Relaxed structures: amorphous Ge15As13Sn6Se66

A learned potential made each cell by melting and quenching, and DFT then relaxed it at 0 K.

A cell of the glass, with its volume free (As12Ge15Se65Sn6), relaxed in r2SCAN+rVV10:
98
Lattice="14.5272 0 0 0 14.5272 0 0 0 14.5272" pbc="T T T"
Se 6.329 3.211 0.073
As 11.925 7.078 0.217
Se 4.637 6.433 0.285
Se 11.103 9.435 0.426
Se 2.532 3.261 0.734
Se 5.659 11.249 0.682
Ge 11.28 3.872 1.242
As 7.785 10.206 1.213
Se 12.981 10.558 1.338
Se 10.296 13.583 1.334
Ge 2.736 7.262 1.372
Se 13.848 7.06 1.62
As 4.232 4.586 1.868
Se 10.578 6.052 1.944
Se 2.573 9.518 1.963
Se 2.261 13.349 2.433
Se 8.058 1.916 2.53
Ge 4.841 10.065 2.557
Ge 11.736 12.157 2.621
Se 6.783 8.746 2.896
Se 11.945 2.441 2.989
Se 4.586 1.564 3.159
Se 2.656 5.843 3.256
Se 7.118 13.258 3.477
As 0.642 12.042 3.58
Se 13.316 13.63 3.567
Ge 9.843 2.063 4.024
Se 10.059 11.085 3.96
As 6.597 0.984 4.296
Ge 3.061 0.007 4.428
Se 4.226 10.844 4.703
Se 1.02 1.524 4.852
Se 13.44 9.077 4.986
Se 10.092 0.109 5.311
Ge 6.037 12.234 5.293
Se 9.575 3.986 5.43
Ge 11.211 9.727 5.497
Se 13.882 4.831 5.635
Se 10.134 7.588 5.649
Se 1.172 12.051 5.954
Sn 12.603 6.972 6.206
Se 5.088 14.027 6.568
As 11.679 1.397 6.664
Se 7.67 11.224 6.705
Sn 0.586 14.422 6.699
Se 5.404 7.425 7.284
Ge 8.746 3.207 7.5
Se 2.883 4.661 7.543
Se 6.551 2.313 7.696
Se 13.61 3.767 7.688
Se 11.091 10.642 7.72
As 7.267 14.516 7.669
Se 12.796 14.137 7.788
Se 1.454 8.264 7.885
Ge 3.783 8.592 8.443
Se 8.613 5.385 8.472
Se 3.823 10.957 8.519
Se 2.361 0.276 8.578
Se 10.261 1.757 8.601
As 10.374 8.504 8.614
Se 12.473 7.252 8.769
Ge 1.198 3.857 8.871
Sn 6.327 11.356 8.88
Sn 5.004 5.394 9.092
Se 1.104 1.703 9.931
As 13.984 10.288 9.905
Se 6.706 13.663 9.906
Sn 1.349 7.273 10.225
Se 7.017 9.241 10.153
Ge 8.94 4.641 10.702
Se 3.869 7.567 10.668
Se 14.338 12.6 10.834
Se 0.634 4.976 10.929
Se 12.123 11.256 10.99
Se 10.779 8.967 11.103
Se 8.167 2.448 11.151
Se 11.213 4.943 11.218
Se 4.266 3.03 11.626
Se 12.19 1.138 11.72
Se 0.101 8.872 11.753
Se 7.312 5.855 11.967
Sn 8.533 9.812 12.105
Se 10.3 14.333 12.082
Ge 6.45 3.66 12.293
As 3.07 14.061 12.306
Ge 11.499 3.157 12.792
Se 0.951 0.614 12.922
Se 2.667 11.78 12.94
As 0.282 11.698 13.095
Se 8.412 12.165 13.091
As 10.756 12.594 13.732
Ge 4.226 2.29 13.949
Se 7.984 8.362 14.121
Se 4.491 14.486 14.193
Se 9.714 2.831 14.294
Se 13.161 3.989 14.303
Se 0.94 6.756 14.432
Se 14.393 13.654 14.377

A cell of the glass, with its volume free (As14Ge15Se67Sn6), relaxed in r2SCAN+rVV10:
102
Lattice="14.7261 0 0 0 14.7261 0 0 0 14.7261" pbc="T T T"
Se 6.077 4.329 0
Se 7.217 10.197 0.266
Se 1.183 0.142 0.654
As 8.973 11.849 0.699
Se 5.075 8.003 0.89
Se 5.36 1.064 1.198
Se 2.817 4.091 1.174
Se 9.255 1.173 1.344
Se 1.164 7.956 1.708
Se 12.983 2.306 1.762
Se 12.302 13.365 1.788
Sn 3.265 6.496 1.957
Se 0.719 11.309 2.035
Ge 14.697 13.559 2.14
Se 7.037 4.374 2.192
Ge 7.233 1.986 2.309
Se 10.027 10.328 2.273
Ge 10.83 2.246 2.817
Se 1.714 3.286 3.084
As 13.3 5.995 3.128
Se 12.392 8.262 3.101
Se 10.042 4.407 3.406
Ge 4.613 1.008 3.479
Se 4.098 10.336 3.476
As 8.087 10.179 3.672
Se 3.395 13.759 3.708
Se 7.711 12.543 3.832
Ge 12.339 13.976 4.064
As 5.401 8.419 4.163
Se 14.645 14.419 4.383
Se 6.771 1.23 4.519
Se 3.553 2.893 4.469
Se 3.637 6.752 4.463
Sn 5.299 12.279 4.612
Se 11.921 4.906 4.766
Se 11.048 1.103 4.863
Se 0.111 6.445 4.955
Ge 13.738 8.564 5.004
Se 0.707 10.219 5.07
Se 11.52 12.028 5.158
Se 7.723 6.227 5.291
Se 9.306 9.64 5.747
Se 6.151 4.962 6.509
Se 5.491 9.128 6.487
Ge 7.655 8.194 6.644
Se 1.59 9.057 6.928
Se 5.245 13.369 6.943
Se 12.46 8.916 7.003
Se 8.861 14.284 6.969
Ge 10.837 13.008 7.192
Se 0.945 4.395 7.329
Se 9.876 3.984 7.834
Se 12.716 14.281 7.998
As 13.712 5.561 8.108
As 7.278 12.879 8.173
Se 3.833 2.642 8.307
Ge 14.388 9.193 8.331
Sn 7.696 5.136 8.525
Se 8.133 7.646 8.894
Se 10.719 11.395 8.957
As 1.882 3.538 9.364
As 3.308 0.62 9.541
Se 6.878 0.064 9.601
Se 3.619 6.47 9.593
Ge 12.737 12.511 9.598
Se 0.988 1.27 9.662
Se 14.473 7.248 9.728
Se 13.384 4.006 9.95
Se 14.559 11.026 9.882
Sn 10.827 4.015 10.169
Se 6.712 3.881 10.512
Se 4.243 12.114 10.578
As 12.684 1.072 10.989
Se 7.951 10.62 11.091
Ge 5.136 5.548 11.16
Se 10.361 1.827 11.428
As 1.977 5.984 11.405
Se 10.03 6.114 11.441
Ge 5.504 13.958 11.362
Sn 9.262 12.9 11.7
Se 4.09 1.065 11.832
Se 12.721 13.507 11.765
Se 6.32 7.377 12.086
Se 3.587 4.551 12.625
Se 2.128 8.117 12.583
As 4.162 10.787 12.612
As 12.934 5.817 12.806
Ge 6.571 11.078 12.91
Se 13.813 1.983 12.98
Sn 1.348 13.08 13.34
Se 6.869 13.504 13.28
As 9.314 4.999 13.476
Se 13.044 8.048 13.729
Se 10.595 11.689 13.752
Se 0.262 5.065 13.899
Ge 0.57 7.434 14.229
As 11.899 2.216 14.348
Ge 6.534 6.642 14.332
Se 3.654 12.218 14.402
Se 11.515 4.755 14.586
Se 14.564 11.148 14.59
Se 8.871 7.012 14.722

A cell of the glass, with its volume free (As12Ge15Se65Sn6), relaxed in r2SCAN+rVV10:
98
Lattice="14.4372 0 0 0 14.4372 0 0 0 14.4372" pbc="T T T"
Se 3.521 13.01 0.155
As 0.601 1.915 0.272
Se 3.014 2.268 0.373
Se 8.15 14.397 0.469
Se 2.661 9.374 0.56
Se 13.646 11.914 0.592
Se 11.376 8.605 0.711
Sn 11.636 13.497 0.736
Ge 14.137 5.232 1.419
Se 2.99 5.775 1.393
Se 4.669 9.869 1.65
Se 12.17 4.041 1.979
Se 0.292 0.293 2.086
Ge 2.421 13.68 2.138
Ge 1.984 7.793 2.196
Se 14.063 7.464 2.295
Se 8.269 6.906 2.473
Se 5.882 3.454 2.568
Se 1.581 4.317 2.592
Se 9.363 10.541 2.964
Se 3.712 0.925 3.249
Se 11.103 14.141 3.156
Se 6.426 12.696 3.328
Se 1.841 11.779 3.418
As 7.375 1.767 3.545
Ge 7.377 4.974 3.553
As 3.866 10.512 3.845
Se 9.067 3.393 4.079
Ge 10.863 11.995 4.165
Se 2.597 8.516 4.377
Se 12.841 10.735 4.532
Ge 7.902 11.395 4.632
Sn 8.051 7.76 4.893
Sn 4.987 14.043 4.983
Se 1.131 2.363 5.34
Se 12.385 4.614 5.442
Se 6.343 5.943 5.457
Se 6.618 9.723 5.692
Se 6.555 1.416 5.855
Se 10.364 8.363 5.864
Se 9.484 12.487 6.049
Sn 13.185 7.231 6.203
Ge 14.244 3.82 6.639
Se 3.42 12.76 6.591
As 2.962 1.773 6.805
Ge 13.24 11.276 6.831
Se 10.126 1.682 6.969
Se 1.225 5.816 7.039
Se 13.548 13.555 7.005
Se 9.051 5.371 7.54
Se 4.26 3.685 7.608
Se 0.593 9.834 7.575
Sn 11.067 3.869 8.047
As 9.997 7.479 8.161
As 5.074 12.512 8.308
Se 11.637 10.395 8.394
Se 13.429 2.989 8.662
Se 12.198 6.613 8.678
Se 1.824 1.539 8.946
Se 4.235 10.411 9.046
Ge 9.759 1.065 9.199
Se 7.42 0.479 9.441
Ge 2.719 3.715 9.401
Se 1.368 5.691 9.38
Ge 13.686 10.055 9.595
Sn 13.303 14.076 9.655
Se 7.897 11.055 9.751
Se 10.62 13.428 9.873
Se 6.795 7.824 9.964
Se 6.896 4.481 10.136
Se 4.127 13.871 10.144
Se 10.258 2.987 10.457
As 5.117 5.976 10.682
As 5.617 2.514 10.841
As 5.854 10.264 10.801
Se 14.312 11.902 10.87
Se 13.635 8.074 10.997
As 8.016 13.145 10.988
Se 3.542 3.747 11.63
Se 5.522 12.824 11.721
Se 9.639 6.778 12.237
Se 11.152 10.597 12.15
Ge 7.414 7.554 12.264
Se 12.535 4.689 12.63
Se 0.884 0.562 12.728
Se 0.238 9.007 12.902
Se 5.55 6.355 13.045
As 8.483 1.516 13.073
As 3.26 0.529 13.172
Se 6.209 2.315 13.183
Ge 9.954 8.891 13.297
Se 0.246 5.041 13.523
Se 12.184 1.067 13.603
Se 7.662 9.501 13.599
Ge 12.767 10.075 13.834
Se 9.486 12.667 14.007
Se 9.155 3.523 14.24
Ge 11.507 3.261 14.266

A cell of the glass, with its volume free (As14Ge15Se67Sn6), relaxed in r2SCAN+rVV10:
102
Lattice="14.5216 0 0 0 14.5216 0 0 0 14.5216" pbc="T T T"
As 10.962 5.663 0.01
Se 13.23 6.701 0.085
Se 0.191 10.627 0.241
Se 5.281 13.969 0.226
Se 11.422 12.822 0.448
Ge 12.949 9.004 0.568
Ge 12.37 0.46 0.729
Se 4.301 4.637 0.71
Se 10.597 2.059 0.949
Ge 6.462 3.749 1.059
Ge 4.542 8.448 1.374
Se 4.116 10.88 1.439
Se 7.958 5.546 1.487
Se 2.41 7.408 1.595
Se 2.598 1.582 1.652
Se 14.177 3.885 2.089
Se 8.825 9.032 2.136
Se 13.944 0.108 2.443
Sn 4.861 0.728 2.416
As 8.411 11.332 2.748
Se 6.808 2.309 2.902
Se 12.83 9.588 2.863
Se 2.269 10.967 2.91
As 13.66 6.003 3.157
Se 11.231 5.795 3.343
Se 5.507 7.824 3.443
Sn 10.76 8.294 3.618
Ge 13.823 2.146 3.662
Ge 3.311 6.974 3.783
Se 10.3 12.11 4.129
Se 3.526 4.7 4.316
Se 4.252 13.706 4.294
Se 11.701 2.209 4.696
Se 6.989 10.989 4.674
As 3.269 10.322 5.028
Se 1.027 1.799 5.258
Se 2.087 8.197 5.357
Se 7.891 0.21 5.454
Se 8.191 5.504 5.464
Se 13.828 5.53 5.527
Ge 8.547 12.445 5.704
Sn 1.477 4.266 5.789
Se 10.755 8.791 6.109
Se 1.481 11.557 6.087
Ge 5.628 14.415 6.086
Se 12.547 12.444 6.487
Se 9.07 3.634 6.57
Se 4.73 1.971 6.803
Ge 9.078 7.269 6.816
Sn 12.484 1.613 7.059
Se 7.081 8.526 7.114
Se 5.266 12.607 7.565
Se 14.474 8.433 7.744
Se 13.91 14.126 7.817
Se 8.611 11.973 8.014
Se 10.239 0.872 8.127
As 1.662 10.132 8.073
Se 2.309 4.493 8.174
Se 12.948 3.754 8.383
Sn 11.109 11.814 8.451
Se 9.953 6.334 8.814
As 8.793 4.245 8.89
Se 6.446 4.918 8.938
As 3.563 13.657 8.949
Ge 6.419 7.29 9.009
As 4.419 1.524 9.121
Ge 0.555 3.281 9.316
Se 4.126 7.82 9.257
Se 0.966 1.028 9.574
Se 6.735 1.022 9.596
Se 11.233 9.519 9.642
Ge 13.58 9.307 9.731
Se 0.336 11.35 9.726
Se 4.372 10.057 10.089
As 11.526 0.788 10.18
As 6.773 10.425 10.566
Se 11.502 12.954 10.696
As 1.165 6.496 10.752
Se 7.57 8.186 10.895
Se 4.478 12.947 11.053
Se 0.419 4.331 11.446
Se 4.392 5.537 11.512
Se 9.663 1.445 11.592
Se 13.907 7.915 11.628
As 6.185 0.12 11.755
Se 8.114 13.152 12.137
Se 3.186 1.933 12.35
Se 11.175 4.588 12.4
Se 2.703 6.764 12.617
Se 7.005 11.188 12.863
Ge 4.606 3.707 13.067
Se 13.281 1.213 13.169
Ge 11.183 2.365 13.177
Sn 2.658 11.059 13.286
Se 6.887 2.941 13.371
As 12.962 11.89 13.415
Se 9.651 7.449 13.528
Se 11.489 9.947 13.459
Se 1.479 13.42 13.591
As 7.468 6.377 13.798
Se 5.896 8.345 13.979
Ge 3.169 0.424 14.198

A cell of the glass, with its volume free (As12Ge15Se65Sn6), relaxed in r2SCAN+rVV10:
98
Lattice="14.3787 0 0 0 14.3787 0 0 0 14.3787" pbc="T T T"
Se 1.568 1.442 0.044
Ge 4.245 8.695 0.011
Se 13.021 6.852 0.846
Se 6.098 7.415 0.781
Se 0.092 11.359 0.87
As 7.547 1.091 1.115
Se 8.02 10.67 1.105
As 1.055 9.163 1.308
Se 11.718 8.795 1.412
Sn 9.852 12.914 1.555
Se 9.777 1.879 1.814
As 6.19 12.127 1.84
Se 2.757 5.654 1.893
Se 3.288 9.835 1.859
Ge 4.985 6.228 2.517
Se 6.485 4.384 2.599
Se 10.115 5.512 2.678
Se 4.219 1.481 2.835
Ge 12.487 5.783 2.902
Se 13.952 3.939 2.971
Se 7.477 13.889 2.963
Sn 7.617 9.164 3.399
As 1.389 0.498 3.712
Se 0.546 8.845 3.702
Se 9.812 10.675 3.8
Se 5.697 11.012 3.844
Se 13.263 0.463 4.087
Sn 2.203 6.882 4.076
Se 1.783 12.51 4.222
Se 4.7 7.396 4.564
Se 12.883 2.67 4.746
Se 12.67 7.196 4.833
Se 8.822 2.809 4.861
Ge 6.731 4.195 4.948
Ge 9.713 5.151 4.963
Ge 4.232 1.515 5.082
Se 9.749 13.955 5.463
Se 1.925 1.504 5.819
Se 7.738 6.158 5.826
Se 1.474 5.312 5.944
Se 10.751 10.211 5.932
Se 11.648 5.527 6.234
Se 5.34 14.089 6.227
Sn 3.216 12.73 6.316
Se 5.08 3.418 6.351
Se 3.608 10.2 6.676
Ge 10.835 12.436 6.846
As 9.033 1.619 7.085
Se 7.324 10.029 7.106
Se 13.207 12.753 7.189
Se 11.388 1.699 7.302
As 1.906 6.947 7.666
Se 13.491 10.559 7.915
Ge 5.31 10.143 8.316
Se 1.905 13.582 8.396
Se 8.625 4.004 8.471
Se 13.988 7.144 8.494
Se 14.076 3.04 8.847
As 11.66 3.506 8.9
Sn 9.055 10.102 9.021
Se 10.685 8.164 9.137
Se 10.01 12.469 9.086
Se 2.552 5.482 9.499
Se 5.066 8.091 9.56
Ge 0.208 5.179 9.714
Se 5.287 12.033 9.78
Se 1.991 9.996 9.967
Ge 2.937 12.254 10.004
Se 7.314 0.888 10.348
Ge 8.716 2.813 10.464
Sn 13.713 10.703 10.517
As 9.633 6.653 10.714
Se 3.339 1.902 10.79
Se 10.972 2.101 10.791
Se 7.975 10.192 11.292
Ge 3.746 8.949 11.357
Se 13.507 13.05 11.486
Ge 5.561 1.741 11.677
Se 13.447 5.513 11.743
As 7.849 7.883 11.919
Se 5.879 4.021 12.241
Se 2.187 12.711 12.194
As 11.225 13.357 12.243
Se 13.461 8.881 12.3
As 13.437 3.231 12.515
Se 8.214 4.018 12.482
Ge 2.941 0.538 12.68
Se 4.994 10.311 12.829
Se 2.88 7.381 12.903
Se 9.97 7.472 12.945
Se 5.177 0.116 13.369
Se 10.714 11.277 13.385
Se 1.177 3.605 13.652
As 10.48 1.856 13.897
Se 8.321 13.885 13.856
Se 12.261 0.206 14.036
Ge 12.698 10.225 14.127
Se 11.821 3.842 14.185

A cell of the glass, with its volume free (As14Ge15Se67Sn6), relaxed in r2SCAN+rVV10:
102
Lattice="14.4587 0 0 0 14.4587 0 0 0 14.4587" pbc="T T T"
Se 5.547 5.465 0.083
Ge 10.845 8.041 0.137
Se 8.574 7.39 0.19
Se 4.106 9.195 0.256
Se 0.09 11.4 0.296
Sn 13.465 14.361 0.323
Se 8.486 11.226 0.508
Se 12.305 2.24 0.628
Sn 1.701 8.282 0.575
Ge 12.211 10.895 0.551
As 6.252 11.964 1.094
Ge 5.733 3.365 1.24
Se 11.443 13.04 1.159
Se 1.487 5.824 1.303
Se 1.324 0.295 1.366
Se 11.732 9.13 2.077
Se 6.719 14.147 2.066
Se 7.767 2.871 2.227
Se 4.916 8.105 2.2
Se 3.65 3.096 2.415
Se 1.273 9.091 2.979
Se 13.224 4.305 3.236
Ge 1.034 6.769 3.433
Se 7.546 9.141 3.357
Ge 1.158 14.094 3.645
Se 3.102 12.651 3.744
Se 11.204 1.277 3.804
As 5.319 9.917 3.817
Se 9.603 12.469 3.778
Se 5.998 5.761 4.094
Se 13.231 6.503 4.146
As 7.233 13.254 4.246
Ge 4.072 4.524 4.337
Se 13.676 12.988 4.397
As 4.058 1.072 4.624
Se 9.811 5.053 4.58
Ge 11.56 3.466 4.662
As 8.956 10.506 4.798
Sn 7.436 3.472 4.923
Se 1.684 1.464 5.037
Se 2.096 5.531 5.168
As 12.797 0.467 5.528
Se 7.593 0.64 5.586
Se 4.32 8.57 5.641
Se 0.152 9.71 5.719
Se 10.775 9.285 5.803
Se 4.071 13.268 5.806
Se 4.556 2.937 6.123
Se 7.747 7.205 6.785
Se 7.659 10.988 6.758
Se 11.96 3.376 7.012
Se 11.586 13.541 7.05
Sn 2.78 10.791 7.07
As 10 4.902 7.273
Ge 9.023 9.097 7.417
As 5.745 8.266 7.619
Se 8.177 3.597 7.75
Ge 14.027 9.088 7.798
As 10.068 0.765 7.978
Se 12.446 7.305 8.037
Se 4.771 6.131 8.143
As 2.592 0.432 8.87
Se 1.623 9.096 9.148
Se 1.363 12.773 9.054
Se 12.841 10.629 9.173
Se 4.777 10.981 9.15
Se 0.766 5.284 9.413
Se 8.896 13.579 9.41
Sn 2.764 6.833 9.589
Se 9.489 9.297 9.7
Se 0.699 1.638 9.79
Se 11.296 1.695 9.912
As 11.814 8.609 10.007
Se 4.19 3.541 10.36
Ge 3.286 12.197 10.436
Ge 1.819 3.53 10.624
Se 10.671 5.302 10.601
Se 7.541 2.6 10.655
Se 3.987 14.446 10.812
Se 7.004 6.454 11.1
Ge 10.266 14.44 11.124
Ge 8.485 4.66 11.294
Se 11.935 12.789 11.718
Se 3.606 7.282 11.94
As 8.447 8.016 12.249
Se 6.639 9.556 12.177
Se 13.779 14.129 12.202
As 0.384 10.741 12.425
Sn 3.96 4.827 12.638
Se 2.744 11.249 12.591
As 7.933 11.563 12.656
Se 12.549 2.729 12.759
Ge 11.213 4.662 12.865
Se 0.201 8.401 12.948
Ge 7.755 2.033 12.967
Se 1.644 3.77 13.001
Se 11.154 9.917 13.081
Se 9.252 0.239 13.279
Se 5.91 12.746 13.269
Se 8.874 4.16 13.684
Se 5.53 1.782 13.898
Se 12.325 6.186 14.277
